Relaxed structures from a DFT study of interstitial O near the interface of amorphous SiO2 on amorphous InGaZnO4

They can include metastable forms and reference structures, such as a clean host or a free molecule. Learned potentials proposed many of the starting structures, and made any amorphous part.

A periodic cell (Ga20In20O151Si35Zn20), relaxed in r2SCAN:
246
Lattice="11 0 0 0 11 0 0 0 26.3236" pbc="T T T"
O 4.423 7.382 0.024
O 6.95 4.566 0.076
Si 9.335 10.133 0.117
O 7.645 10.015 0.213
O 4.731 10.342 0.164
O 6.727 1.922 0.4
O 9.783 0.597 0.476
O 4.678 3.828 0.535
Zn 0.551 5.805 0.6
O 1.615 7.51 0.59
Ga 6.283 0.194 0.748
Zn 8.838 2.18 0.663
O 2.232 2.527 0.727
O 2.068 10.444 0.827
In 5.504 5.834 1.004
O 9.663 6.014 1.094
O 6.84 7.437 1.131
O 10.058 9.074 1.143
Ga 0.962 8.802 1.906
Zn 3.05 3.918 1.979
In 8.784 7.594 1.981
In 1.913 1.053 2.208
O 9.063 3.269 2.229
O 1.119 4.761 2.222
O 6.09 10.831 2.518
O 4.344 5.441 2.702
Zn 4.625 9.436 2.678
Ga 10.715 3.667 2.883
O 2.732 8.514 2.854
O 10.966 7.552 3.113
O 6.029 2.882 3.168
O 0.751 10.303 3.164
O 0.478 2.068 3.346
O 3.528 10.983 3.322
O 3.177 2.583 3.448
Zn 7.885 2.523 3.526
O 8.205 8.588 3.716
Ga 5.586 4.539 3.816
Zn 3.692 7.042 3.751
O 7.044 5.664 3.935
Zn 0.82 5.967 3.907
Zn 7.423 10.317 3.886
In 5.064 1.243 4.013
O 5.171 8.266 4.231
Ga 2.272 9.9 4.171
O 8.583 0.849 4.259
O 10.386 4.586 4.515
In 10.67 0.652 4.674
In 9.991 8.236 4.849
O 2.444 6.183 4.933
Zn 6.856 7.44 4.881
Ga 2.591 2.255 5.174
O 6.177 10.92 5.295
O 1.791 0.601 5.4
In 8.42 4.973 5.407
O 4.793 4.622 5.47
O 7.312 3.175 5.58
O 2.683 9.043 5.712
O 10.632 9.892 5.816
O 4.293 1.935 5.926
O 8.622 6.992 5.889
Zn 5.045 9.339 5.96
O 0.221 7.027 6.118
O 10.137 1.907 6.313
O 1.896 3.599 6.271
Zn 10.903 3.699 6.332
Ga 3.176 5.019 6.281
In 7.948 1.26 6.375
Ga 1.923 7.562 6.518
Ga 5.645 3.52 6.747
O 6.223 7.948 6.922
O 9.476 4.791 7.303
In 2.012 10.518 7.256
O 3.041 6.418 7.445
Ga 10.019 6.651 7.517
O 8.178 10.511 7.474
O 6.163 1.844 7.623
O 4.264 10.159 7.569
Ga 4.538 0.976 7.666
O 6.621 4.92 7.66
Zn 10.051 9.867 7.688
O 4.032 3.939 7.914
Ga 7.528 8.831 7.873
O 2.779 1.291 8.206
O 1.592 8.643 8.179
Zn 10.398 1.697 8.336
Zn 5.658 6.609 8.346
O 9.232 8.148 8.303
O 0.352 0.037 8.472
O 8.518 2.22 8.454
Ga 2.432 3.063 8.459
Ga 7.978 4.024 8.605
O 0.594 3.279 8.737
O 0.366 6.181 8.79
Ga 6.853 1.448 9.419
In 2.292 6.974 9.399
O 4.364 7.624 9.483
Ga 10.781 4.686 9.65
O 6.84 9.061 9.583
O 5.062 0.703 9.684
In 4.767 9.605 9.729
O 6.651 3.283 9.928
Zn 4.876 4.128 9.852
O 8.947 4.907 9.928
Zn 0.949 9.648 9.97
O 3.168 3.045 10.253
O 6.24 6.046 10.424
O 3.453 5.571 10.578
O 2.852 10.113 10.72
O 10.305 10.299 10.793
O 7.695 0.667 10.868
In 3.154 1.121 10.937
In 8.371 9.561 10.885
O 1.388 8.006 11.087
Ga 7.9 5.826 11.21
O 0.543 4.958 11.311
Ga 4.755 6.723 11.318
O 9.765 2.521 11.374
Zn 2.373 4.261 11.53
O 8.932 7.291 11.627
Ga 10.555 0.883 11.74
In 7.737 2.661 11.808
O 1.26 1.576 11.906
O 4.736 8.484 12.038
O 5.703 2.476 12.338
In 0.134 6.884 12.315
Zn 10.593 3.801 12.59
O 7.579 4.638 12.584
In 2.673 8.926 12.725
O 7.55 9.436 12.803
O 3.589 1.076 13.024
O 4.539 5.696 13.069
O 9.899 0.048 13.318
O 2.16 6.85 13.382
Si 5.089 1.505 13.522
O 2.424 4.146 13.459
Zn 8.489 7.863 13.531
Ga 5.731 9.171 13.522
O 5.907 0.098 13.643
Zn 7.884 0.199 13.6
O 10.203 5.472 13.587
O 10.389 8.379 13.619
O 1.335 10.172 13.743
In 1.869 1.962 13.944
In 5.919 4.191 13.88
Si 3.084 5.604 13.889
O 8.195 2.079 13.976
O 10.838 2.643 14.123
Si 10.786 9.881 14.073
O 6.601 7.715 14.373
O 4.046 9.174 14.511
O 5.074 2.5 14.768
Si 9.442 2.513 14.95
Si 9.736 5.433 15.132
O 8.623 6.622 15.348
O 9.085 4.003 15.5
O 6.336 5.256 15.526
O 3.394 5.642 15.478
Si 6.971 6.693 15.591
O 10.237 9.987 15.609
O 2.1 1.965 15.918
O 0.021 5.722 16.056
Si 4.011 9.65 16.08
O 9.661 1.499 16.19
O 5.299 10.602 16.268
O 2.683 10.452 16.502
O 7.8 10.751 16.491
Si 9.41 10.951 16.604
O 4.301 3.703 17.047
Si 3.543 5.106 17.004
O 6.641 7.372 17.017
Si 2.409 0.953 17.101
O 4.21 8.432 17.115
Si 6.42 0.173 17.259
O 6.223 1.77 17.433
O 2.035 4.979 17.61
Si 0.491 5.444 17.566
Si 4.86 2.507 17.95
Si 5.261 7.455 17.864
O 3.691 1.387 18.019
O 4.449 6.068 17.953
O 1.151 0.879 18.109
O 9.873 10.603 18.105
O 10.474 4.338 18.213
O 0.337 6.839 18.378
O 6.338 10.505 18.737
Si 10.849 0.562 18.969
O 9.918 1.877 19.236
O 5.755 8.007 19.317
O 5.236 3.107 19.417
Si 10.334 3.399 19.514
O 2.44 7.745 19.726
Si 0.926 7.158 19.838
O 0.962 3.253 19.89
Si 5.741 9.544 19.885
O 4.159 9.767 20.188
O 0.284 10.887 20.357
O 3.201 4.362 20.547
O 0.03 8.277 20.587
Si 4.739 3.922 20.699
O 9.365 4.009 20.656
O 0.914 5.769 20.67
Si 3.231 8.62 20.846
O 5.499 5.34 20.944
Si 1.787 4.551 21.274
Si 0.557 9.633 21.32
O 6.508 9.787 21.281
O 1.037 3.08 21.373
O 2.116 9.414 21.704
O 4.064 7.561 21.758
O 4.96 3.02 22.028
Si 5.116 6.39 22.119
Si 8.897 3.949 22.21
O 7.577 3.037 22.413
O 6.516 7.074 22.495
O 10.811 9.897 22.707
O 1.992 4.97 22.815
O 8.577 5.436 22.801
O 8.962 8.058 22.849
Si 6.688 10.382 22.794
O 6.068 0.873 22.918
Si 6.152 2.475 22.973
O 8.29 10.597 23.003
O 10.151 3.434 23.076
Si 7.94 6.87 23.186
O 4.511 5.555 23.406
Si 9.42 9.523 23.39
O 6.079 9.429 23.932
Si 3.065 5.063 23.989
O 5.901 2.992 24.496
Si 10.591 3.468 24.63
O 3.064 3.615 24.733
O 7.702 6.869 24.807
O 0.766 2.385 24.858
O 2.558 6.257 24.967
O 9.661 9.515 24.978
O 2.988 0.893 25.132
O 2.887 9.064 25.134
O 10.94 4.968 25.198
Si 2.288 2.357 25.431
O 9.173 3.205 25.406
In 6.331 8.433 25.664
In 8.772 5.295 25.751
Si 2.864 7.586 25.837
Si 3.16 10.472 25.939
Si 5.994 3.264 26.089

A periodic cell (Ga20In20O151Si35Zn20, net moment 2 μB), relaxed in r2SCAN:
246
Lattice="11 0 0 0 11 0 0 0 26.3236" pbc="T T T"
Si 9.346 10.029 0.101
O 7.674 9.998 0.154
O 4.617 10.266 0.331
O 6.713 1.826 0.374
Zn 0.661 5.633 0.441
O 1.602 7.445 0.462
O 9.877 0.495 0.611
Zn 8.731 2.073 0.605
O 1.908 2.35 0.618
O 4.574 3.582 0.587
Ga 6.248 0.098 0.724
In 5.253 5.733 0.815
O 1.887 10.267 0.772
O 9.694 5.897 1.104
O 6.705 7.337 1.098
O 10.007 8.939 1.101
In 0.801 0.825 1.605
Zn 2.904 3.583 1.871
In 8.685 7.459 1.921
Ga 1.006 8.634 1.85
O 9.064 3.191 2.133
O 1.12 4.679 2.19
O 6.168 10.857 2.51
Zn 4.615 9.516 2.622
O 4.376 5.52 2.658
Ga 10.675 3.679 2.834
O 2.717 8.545 2.807
O 0.014 7.473 3.076
O 0.624 10.247 3.125
O 6.116 2.932 3.158
O 3.602 0.026 3.347
O 0.432 2.039 3.25
Zn 7.923 2.502 3.508
O 3.396 2.868 3.59
Ga 5.55 4.577 3.748
Zn 3.729 7.092 3.665
O 8.237 8.561 3.654
Zn 0.907 5.906 3.81
O 7.07 5.676 3.927
Zn 7.461 10.311 3.865
In 5.07 1.319 3.95
Ga 2.26 10.035 4.038
O 5.187 8.333 4.185
O 8.623 0.853 4.251
O 10.381 4.564 4.487
In 10.69 0.682 4.716
Zn 6.865 7.463 4.803
In 10.053 8.228 4.772
O 2.476 6.232 4.901
Ga 2.632 2.302 5.121
O 6.231 0.006 5.278
O 1.78 0.688 5.387
In 8.427 4.996 5.381
O 4.87 4.713 5.471
O 7.337 3.187 5.636
O 2.643 9.141 5.617
O 10.616 9.89 5.797
O 8.678 7.02 5.889
Zn 5.06 9.434 5.859
O 4.327 1.977 5.963
O 0.274 7.053 6.116
Ga 3.209 5.041 6.213
O 10.118 1.938 6.331
O 1.914 3.632 6.278
Zn 10.912 3.721 6.313
In 7.913 1.24 6.361
Ga 1.995 7.606 6.415
Ga 5.665 3.524 6.71
O 6.226 7.997 6.826
In 2.05 10.549 7.2
O 9.464 4.803 7.299
O 3.22 6.507 7.361
Ga 10.043 6.673 7.479
O 4.3 10.194 7.534
O 8.194 10.508 7.479
Ga 4.58 1.008 7.64
O 6.193 1.876 7.692
O 6.557 4.919 7.735
Zn 10.066 9.869 7.663
Ga 7.541 8.808 7.826
O 4.03 3.995 7.895
Zn 5.356 6.646 8
O 1.652 8.657 8.135
O 2.834 1.299 8.285
Zn 10.417 1.708 8.313
O 9.243 8.148 8.335
O 0.394 0.047 8.425
Ga 2.459 3.101 8.433
O 8.539 2.227 8.539
Ga 7.994 4.047 8.582
O 0.62 3.275 8.749
O 0.403 6.161 8.755
In 2.297 7.002 9.345
O 4.395 7.656 9.447
Ga 6.906 1.467 9.502
O 6.869 9.087 9.544
Ga 10.809 4.683 9.663
In 4.807 9.626 9.691
O 5.141 0.695 9.754
Zn 4.956 4.254 9.76
O 8.964 4.909 9.934
Zn 0.987 9.659 9.911
O 6.678 3.29 10.021
O 3.229 3.098 10.241
O 3.458 5.641 10.534
O 6.239 6.008 10.503
O 2.881 10.111 10.696
O 10.289 10.287 10.68
In 3.144 1.138 10.788
In 8.45 9.382 10.812
O 7.779 0.756 11.036
O 1.402 8.038 11.075
Ga 7.929 5.881 11.171
O 0.602 4.994 11.298
Ga 4.768 6.788 11.256
O 9.918 2.615 11.384
Zn 2.474 4.303 11.525
Ga 10.512 0.879 11.604
O 8.995 7.312 11.614
O 1.269 1.42 11.835
In 7.905 2.832 11.799
O 4.758 8.515 12.04
In 0.202 6.879 12.327
O 5.78 2.607 12.486
O 7.676 4.756 12.623
Zn 10.906 3.789 12.688
In 2.705 8.97 12.687
O 7.539 9.387 12.71
O 3.638 1.079 12.918
O 4.53 5.78 13.052
O 9.928 0.041 13.224
Zn 7.897 0.264 13.186
O 2.37 4.271 13.425
O 2.183 6.97 13.431
Si 5.096 1.463 13.472
Zn 8.527 7.888 13.55
Ga 5.769 9.169 13.525
O 5.954 0.117 13.633
O 10.337 5.469 13.639
O 10.429 8.399 13.606
In 5.972 4.408 13.802
O 1.34 10.235 13.816
In 1.75 1.468 13.901
O 8.248 2.081 13.878
Si 3.073 5.672 13.885
Si 10.756 9.906 14.068
O 10.912 2.55 14.171
O 6.68 7.788 14.468
O 4.082 9.258 14.512
O 5.146 2.595 14.654
Si 9.452 2.481 14.908
Si 9.805 5.404 15.163
O 9.104 3.978 15.439
O 8.697 6.612 15.36
O 6.378 5.301 15.531
O 3.446 5.659 15.464
O 10.186 10.018 15.586
O 2.45 1.834 15.734
Si 7.057 6.723 15.654
Si 4.073 9.649 16.11
O 9.587 1.498 16.177
O 0.039 5.606 16.167
O 5.327 10.649 16.322
O 2.735 10.393 16.624
O 7.825 10.684 16.703
Si 9.413 10.963 16.654
O 4.433 3.679 16.953
Si 3.625 5.071 16.968
Si 2.528 0.96 17.07
O 6.739 7.323 17.114
O 4.321 8.38 17.059
Si 6.431 0.164 17.38
O 6.279 1.775 17.522
O 2.138 4.855 17.588
Si 0.611 5.385 17.654
O 4.499 6.03 17.948
Si 5.313 7.419 17.899
O 1.198 1.104 17.965
O 3.749 1.426 18.043
Si 4.918 2.547 17.992
O 10.03 10.68 18.11
O 0.568 6.842 18.354
O 10.673 4.362 18.484
Si 0.008 0.668 18.946
O 6.26 10.512 18.851
O 10.096 1.939 19.339
O 5.185 3.232 19.43
O 5.717 7.994 19.361
Si 10.379 3.455 19.795
Si 1.032 7.251 19.835
O 2.549 7.83 19.791
Si 5.743 9.5 19.997
O 0.587 10.96 20.265
O 0.062 8.397 20.434
O 4.208 9.773 20.436
O 9.084 4.003 20.618
O 3.047 4.293 20.569
O 0.661 3.411 20.773
Si 4.601 3.932 20.757
O 0.986 5.967 20.801
Si 3.246 8.62 21.033
O 5.343 5.337 21.101
Si 1.641 4.575 21.305
Si 0.585 9.696 21.261
O 6.605 9.64 21.351
O 2.067 9.382 21.834
O 4.792 2.937 22.011
O 4.01 7.539 21.961
Si 8.715 3.928 22.192
O 7.377 3.068 22.449
Si 4.971 6.298 22.359
O 10.655 9.986 22.524
O 5.955 0.804 22.772
O 8.531 5.426 22.813
O 6.379 6.95 22.814
Si 6.639 10.347 22.832
Si 5.981 2.398 22.95
O 1.785 4.643 22.892
O 8.842 8.09 22.876
O 9.99 3.305 22.965
O 8.21 10.638 23.133
Si 7.911 6.835 23.283
Si 9.373 9.556 23.363
O 4.309 5.39 23.542
O 5.993 9.475 24.014
Si 2.81 4.949 24.152
O 2.259 6.651 24.326
O 5.739 2.776 24.505
O 3.001 3.295 24.541
Si 10.457 3.307 24.513
O 0.607 2.187 24.724
O 7.836 6.848 24.916
O 9.778 9.604 24.93
O 2.894 0.749 25.139
O 10.792 4.79 25.125
O 2.876 9.074 25.061
Si 2.143 2.194 25.31
O 9.049 3.024 25.324
Si 2.761 7.538 25.595
In 6.286 8.301 25.614
In 8.719 5.128 25.825
O 2.589 5.207 25.833
O 4.356 7.263 26.034
Si 3.084 10.379 25.977
Si 5.879 3.121 26.068
O 6.777 4.49 26.273

A periodic cell (Ga20In20O151Si35Zn20, charge -2), relaxed in r2SCAN:
246
Lattice="11 0 0 0 11 0 0 0 26.3236" pbc="T T T"
O 7.606 9.963 0.208
Si 9.272 9.999 0.161
O 6.728 1.778 0.338
O 1.511 7.437 0.426
O 4.515 10.313 0.35
Zn 0.63 5.67 0.494
Zn 8.7 2.05 0.607
O 4.521 3.353 0.633
In 4.946 5.663 0.595
Ga 6.169 0.082 0.708
O 9.811 0.467 0.654
O 1.798 2.353 0.66
O 1.793 10.257 0.781
O 6.683 7.223 1.05
O 9.643 5.862 1.194
O 9.926 8.905 1.151
In 0.74 0.814 1.627
Ga 0.973 8.615 1.808
Zn 2.869 3.557 1.86
In 8.566 7.421 1.949
O 9.026 3.19 2.122
O 1.098 4.683 2.199
O 6.119 10.863 2.501
O 4.37 5.515 2.588
Zn 4.558 9.518 2.567
Ga 10.636 3.697 2.821
O 2.693 8.54 2.777
O 6.103 2.941 3.142
O 0.032 7.475 3.086
O 0.58 10.241 3.15
O 0.381 2.053 3.255
O 3.569 0.018 3.351
Zn 7.907 2.518 3.529
O 3.353 2.849 3.581
Zn 3.726 7.077 3.601
Ga 5.565 4.614 3.671
O 8.206 8.569 3.672
Zn 0.901 5.907 3.815
Zn 7.426 10.32 3.84
In 5.037 1.331 3.918
O 7.079 5.706 3.921
Ga 2.232 10.012 4.018
O 8.608 0.845 4.241
O 5.16 8.336 4.162
O 10.353 4.578 4.479
In 10.678 0.675 4.708
In 10.05 8.239 4.749
Zn 6.841 7.481 4.813
O 2.488 6.236 4.88
Ga 2.611 2.294 5.122
O 6.213 0.013 5.258
O 1.757 0.685 5.385
O 4.871 4.703 5.415
In 8.402 5.014 5.407
O 7.355 3.179 5.588
O 2.608 9.141 5.603
Zn 5.046 9.443 5.824
O 10.563 9.896 5.809
O 4.313 1.98 5.938
O 8.687 7.034 5.891
O 0.283 7.062 6.098
Ga 3.221 5.038 6.178
In 7.926 1.232 6.338
O 10.142 1.937 6.317
O 1.913 3.646 6.27
Zn 10.909 3.726 6.274
Ga 2.005 7.598 6.405
Ga 5.665 3.522 6.663
O 6.221 7.998 6.816
In 2.02 10.547 7.191
O 9.5 4.815 7.292
O 3.228 6.495 7.344
Ga 10.052 6.69 7.456
O 4.282 10.178 7.499
O 8.142 10.52 7.526
Ga 4.556 0.998 7.618
O 6.184 1.862 7.612
O 6.604 4.939 7.63
Zn 10.029 9.883 7.67
Ga 7.531 8.789 7.843
O 4.056 3.994 7.886
Zn 5.36 6.613 7.976
O 1.675 8.657 8.137
O 2.804 1.302 8.22
Zn 10.43 1.72 8.312
O 9.248 8.154 8.319
O 0.366 0.032 8.441
O 8.548 2.236 8.442
Ga 2.475 3.095 8.426
Ga 7.987 4.046 8.565
O 0.421 6.185 8.738
O 0.637 3.279 8.765
In 2.319 7.005 9.344
Ga 6.904 1.446 9.371
O 4.419 7.616 9.444
Ga 10.804 4.71 9.615
O 6.859 9.026 9.565
In 4.795 9.606 9.648
O 5.107 0.691 9.659
Zn 4.959 4.2 9.809
O 6.701 3.274 9.909
O 8.969 4.904 9.909
Zn 0.998 9.668 9.929
O 3.243 3.082 10.233
O 6.23 5.923 10.531
O 3.42 5.633 10.568
O 2.903 10.124 10.698
O 7.737 0.662 10.836
In 8.412 9.566 10.812
O 10.354 10.297 10.795
In 3.226 1.142 10.892
O 1.414 8.026 11.072
Ga 7.929 5.801 11.213
O 0.54 4.971 11.301
Ga 4.777 6.731 11.287
O 9.823 2.507 11.39
Zn 2.383 4.276 11.486
O 8.982 7.255 11.634
Ga 10.623 0.875 11.745
In 7.791 2.655 11.761
O 1.329 1.56 11.896
O 4.767 8.476 12.037
O 5.773 2.48 12.325
In 0.181 6.89 12.317
Zn 10.596 3.83 12.602
O 7.71 4.605 12.613
In 2.721 8.936 12.695
O 7.595 9.437 12.74
O 3.656 1.092 13.001
O 4.58 5.683 13.061
O 9.97 0.042 13.332
O 2.452 4.154 13.425
O 2.213 6.859 13.377
Zn 7.951 0.199 13.526
Si 5.156 1.512 13.506
Zn 8.538 7.876 13.503
Ga 5.789 9.178 13.495
O 5.974 0.105 13.636
O 10.428 8.379 13.643
O 10.323 5.487 13.665
O 1.395 10.146 13.765
In 1.938 1.998 13.922
In 5.993 4.201 13.852
Si 3.129 5.601 13.872
O 8.255 2.059 13.971
O 10.893 2.645 14.115
Si 10.844 9.875 14.101
O 6.7 7.752 14.379
O 4.135 9.213 14.515
O 5.146 2.509 14.751
Si 9.496 2.502 14.942
Si 9.802 5.421 15.194
O 8.689 6.613 15.395
O 9.124 3.986 15.501
O 6.377 5.289 15.495
O 3.426 5.622 15.464
Si 7.039 6.711 15.596
O 10.305 9.996 15.643
O 2.189 2.008 15.9
Si 4.109 9.693 16.081
O 9.736 1.507 16.192
O 0.04 5.65 16.191
O 5.412 10.622 16.314
O 2.787 10.513 16.488
O 7.905 10.751 16.627
Si 9.512 10.973 16.66
O 4.444 3.723 17.021
Si 3.62 5.09 16.988
O 6.68 7.385 17.018
Si 2.521 1.011 17.092
O 4.26 8.461 17.107
Si 6.507 0.184 17.347
O 6.332 1.788 17.523
O 2.134 4.9 17.616
Si 0.611 5.435 17.679
O 4.484 6.089 17.933
Si 5.294 7.474 17.863
O 3.803 1.432 18.009
Si 4.965 2.558 17.988
O 1.305 0.956 18.145
O 10.039 10.679 18.151
O 0.578 6.895 18.378
O 10.668 4.42 18.514
O 6.385 10.512 18.819
Si 0.01 0.646 19.021
O 10.132 1.969 19.291
O 5.777 8.007 19.318
O 5.249 3.207 19.448
Si 10.395 3.469 19.799
O 2.594 7.868 19.783
Si 1.086 7.27 19.858
Si 5.829 9.509 19.958
O 4.292 9.801 20.381
O 0.437 10.989 20.419
O 3.07 4.246 20.518
O 0.129 8.4 20.507
O 9.076 3.947 20.623
O 0.669 3.424 20.782
Si 4.625 3.919 20.754
O 1.062 5.962 20.781
Si 3.323 8.663 21.005
O 5.347 5.332 21.113
Si 1.692 4.563 21.307
O 6.684 9.624 21.316
Si 0.636 9.694 21.351
O 2.173 9.473 21.795
O 4.089 7.58 21.92
O 4.796 2.924 22.012
Si 8.72 3.944 22.201
Si 4.991 6.31 22.37
O 7.37 3.121 22.52
O 6.042 0.801 22.689
O 8.568 5.475 22.706
O 10.805 9.878 22.697
O 6.404 6.951 22.831
Si 6.749 10.357 22.786
O 1.871 4.612 22.874
O 8.853 8.107 22.881
Si 5.983 2.384 22.952
O 9.988 3.357 23.007
O 8.332 10.672 23.023
Si 7.945 6.834 23.276
Si 9.418 9.545 23.4
O 4.332 5.424 23.56
O 6.158 9.511 24.007
Si 2.791 5.101 24.212
O 2.192 6.71 24.151
O 5.649 2.665 24.506
Si 10.442 3.349 24.562
O 2.851 3.446 24.706
O 0.54 2.175 24.751
O 7.895 6.802 24.903
O 9.689 9.59 24.987
O 2.762 9.033 25.089
O 2.804 0.768 25.168
O 10.82 4.795 25.212
Si 2.071 2.228 25.359
O 9.015 3.072 25.354
Si 2.726 7.395 25.543
In 6.324 8.26 25.594
In 8.616 5.105 25.951
O 2.95 5.527 25.96
O 4.408 7.449 25.957
Si 2.986 10.349 25.962
Si 5.815 3.037 26.069
O 6.627 4.464 26.21

A periodic cell (Ga20In20O151Si35Zn20, charge +1, net moment 1 μB), relaxed in r2SCAN:
246
Lattice="11 0 0 0 11 0 0 0 26.3236" pbc="T T T"
O 4.437 7.388 0.048
O 6.942 4.56 0.098
Si 9.348 10.143 0.097
O 7.652 10.013 0.187
O 4.675 10.35 0.279
O 6.716 1.917 0.404
O 9.782 0.597 0.519
O 4.666 3.828 0.556
Zn 0.561 5.805 0.601
O 1.624 7.503 0.618
Ga 6.285 0.182 0.747
Zn 8.828 2.178 0.661
O 2.197 2.524 0.741
O 2.006 10.431 0.839
In 5.511 5.839 1.017
O 9.678 6 1.139
O 6.877 7.422 1.127
O 10.068 9.065 1.111
Ga 0.957 8.835 1.892
Zn 3.061 3.92 1.963
In 8.81 7.606 1.999
In 1.879 1.058 2.216
O 9.093 3.25 2.241
O 1.13 4.767 2.24
O 6.106 10.86 2.529
Zn 4.594 9.476 2.611
O 4.352 5.462 2.715
Ga 10.728 3.678 2.908
O 2.707 8.538 2.864
O 10.953 7.586 3.131
O 6.057 2.91 3.194
O 0.732 10.335 3.185
O 3.507 0.006 3.317
O 0.527 2.111 3.444
O 3.214 2.609 3.448
Zn 7.9 2.51 3.519
Zn 3.692 7.072 3.737
O 8.212 8.601 3.741
Ga 5.589 4.564 3.828
Zn 0.824 5.995 3.879
Zn 7.407 10.328 3.909
In 5.053 1.266 3.989
O 7.05 5.69 3.956
O 5.166 8.31 4.191
Ga 2.262 9.913 4.18
O 8.584 0.854 4.285
O 10.382 4.614 4.534
In 10.667 0.656 4.714
O 2.434 6.219 4.934
Zn 6.839 7.469 4.863
In 9.991 8.25 4.882
Ga 2.575 2.278 5.146
O 6.148 10.962 5.31
O 1.808 0.621 5.428
In 8.423 5.002 5.412
O 4.798 4.663 5.482
O 7.3 3.204 5.639
O 2.713 9.057 5.722
O 10.734 9.876 5.842
O 4.292 1.972 5.929
Zn 5.008 9.357 5.931
O 8.616 7.024 5.954
O 0.208 7.03 6.161
O 10.101 1.928 6.339
O 1.891 3.608 6.277
Zn 10.89 3.713 6.339
Ga 3.165 5.038 6.265
In 7.906 1.273 6.388
Ga 1.919 7.574 6.505
Ga 5.635 3.531 6.745
O 6.195 7.96 6.891
O 9.435 4.792 7.329
In 2.022 10.525 7.259
O 8.248 10.458 7.312
O 3.027 6.425 7.447
Ga 4.545 0.999 7.616
Ga 10.003 6.659 7.558
O 4.279 10.187 7.584
O 6.152 1.866 7.698
O 6.575 4.912 7.732
Zn 10.087 9.858 7.699
Ga 7.529 8.845 7.796
O 4.01 3.945 7.901
O 1.583 8.65 8.184
O 2.811 1.288 8.269
Zn 10.376 1.698 8.328
Zn 5.644 6.639 8.318
Ga 2.41 3.074 8.425
O 9.204 8.158 8.391
O 0.374 0.065 8.474
O 8.485 2.195 8.54
Ga 7.978 4.021 8.598
O 0.576 3.279 8.711
O 0.336 6.174 8.835
In 2.283 6.966 9.39
Ga 6.828 1.479 9.548
O 4.356 7.658 9.464
O 6.854 9.2 9.498
Ga 10.791 4.65 9.694
In 4.776 9.63 9.726
O 5.084 0.711 9.796
Zn 4.849 4.147 9.772
O 6.614 3.321 10.025
O 8.945 4.858 9.961
Zn 0.955 9.628 9.951
O 3.138 3.066 10.239
O 6.309 6.201 10.392
O 3.526 5.578 10.542
O 2.84 10.092 10.712
O 10.242 10.258 10.669
In 3.093 1.115 10.813
In 8.453 9.264 10.784
O 7.737 0.807 11.061
O 1.4 8 11.092
Ga 7.926 5.873 11.164
O 0.628 4.955 11.305
Ga 4.781 6.781 11.268
O 9.894 2.605 11.352
Ga 10.466 0.86 11.583
Zn 2.49 4.287 11.565
O 9.012 7.28 11.601
O 1.222 1.396 11.845
In 7.882 2.846 11.815
O 4.742 8.514 12.029
In 0.198 6.838 12.332
O 5.729 2.592 12.501
O 7.569 4.768 12.592
Zn 10.905 3.734 12.668
In 2.687 8.953 12.701
O 7.516 9.347 12.671
O 3.599 1.044 12.933
Zn 7.864 0.245 13.124
O 4.532 5.801 13.064
O 9.893 0.023 13.199
O 2.162 6.959 13.44
Si 5.061 1.429 13.479
O 2.396 4.268 13.454
Zn 8.503 7.873 13.549
Ga 5.748 9.151 13.518
O 5.932 0.087 13.608
O 10.263 5.415 13.57
O 10.407 8.369 13.567
In 5.914 4.368 13.828
O 1.299 10.207 13.812
In 1.706 1.412 13.915
O 8.223 2.072 13.863
Si 3.071 5.683 13.904
Si 10.713 9.876 14.033
O 10.89 2.525 14.165
O 6.645 7.777 14.467
O 4.043 9.219 14.497
O 5.111 2.547 14.676
Si 9.427 2.456 14.899
Si 9.771 5.382 15.108
O 8.662 6.587 15.307
O 9.095 3.957 15.436
O 6.353 5.274 15.536
O 3.44 5.687 15.483
O 10.105 9.96 15.533
Si 7.029 6.699 15.639
O 2.396 1.786 15.747
O 0.037 5.658 16.057
Si 4.029 9.618 16.093
O 9.559 1.451 16.152
O 5.246 10.665 16.265
O 2.683 10.333 16.622
O 7.742 10.678 16.61
Si 9.337 10.909 16.594
O 4.325 3.678 16.982
Si 3.57 5.099 16.994
Si 2.464 0.899 17.076
O 6.745 7.288 17.109
O 4.338 8.37 17.052
Si 6.366 0.171 17.306
O 6.202 1.78 17.44
O 2.065 4.937 17.59
Si 0.511 5.385 17.57
O 1.106 0.992 17.935
Si 5.325 7.406 17.897
O 3.677 1.397 18.048
Si 4.846 2.52 17.968
O 4.484 6.031 17.968
O 9.932 10.556 18.044
O 10.509 4.267 18.213
O 0.344 6.78 18.373
O 6.215 10.528 18.783
Si 10.894 0.548 18.885
O 9.925 1.816 19.221
O 5.748 8.003 19.348
O 5.201 3.159 19.413
Si 10.346 3.337 19.523
Si 0.89 7.118 19.848
O 2.415 7.681 19.766
O 0.966 3.184 19.927
Si 5.671 9.535 19.929
O 4.086 9.722 20.218
O 0.448 10.841 20.212
O 9.354 3.942 20.645
O 3.181 4.404 20.567
O 10.986 8.261 20.552
Si 4.716 3.952 20.718
O 0.853 5.734 20.693
Si 3.183 8.566 20.894
O 5.498 5.354 20.977
Si 1.771 4.558 21.314
Si 0.536 9.624 21.261
O 6.434 9.787 21.324
O 1.05 3.075 21.41
O 4.043 7.541 21.809
O 2.053 9.335 21.755
O 4.936 3.032 22.03
Si 8.88 3.941 22.198
Si 5.113 6.388 22.166
O 7.554 3.041 22.43
O 6.502 7.093 22.55
O 10.707 10.001 22.573
O 8.574 5.453 22.722
O 1.984 4.99 22.848
Si 6.613 10.39 22.834
O 6.007 0.887 22.94
O 8.957 8.082 22.852
Si 6.123 2.487 22.985
O 8.21 10.602 23.05
O 10.13 3.447 23.083
Si 7.957 6.869 23.176
O 4.515 5.538 23.445
Si 9.392 9.565 23.362
Si 3.063 5.052 24.021
O 5.991 9.457 23.987
O 5.878 3.007 24.509
Si 10.575 3.468 24.634
O 3.049 3.597 24.749
O 7.747 6.85 24.805
O 0.745 2.378 24.862
O 9.709 9.581 24.943
O 2.569 6.236 25.015
O 2.966 0.878 25.163
O 10.93 4.963 25.214
O 2.885 9.056 25.164
Si 2.262 2.344 25.442
O 9.157 3.206 25.413
In 6.37 8.396 25.652
In 8.775 5.289 25.799
Si 2.874 7.577 25.866
Si 3.13 10.462 25.975
Si 5.98 3.263 26.101
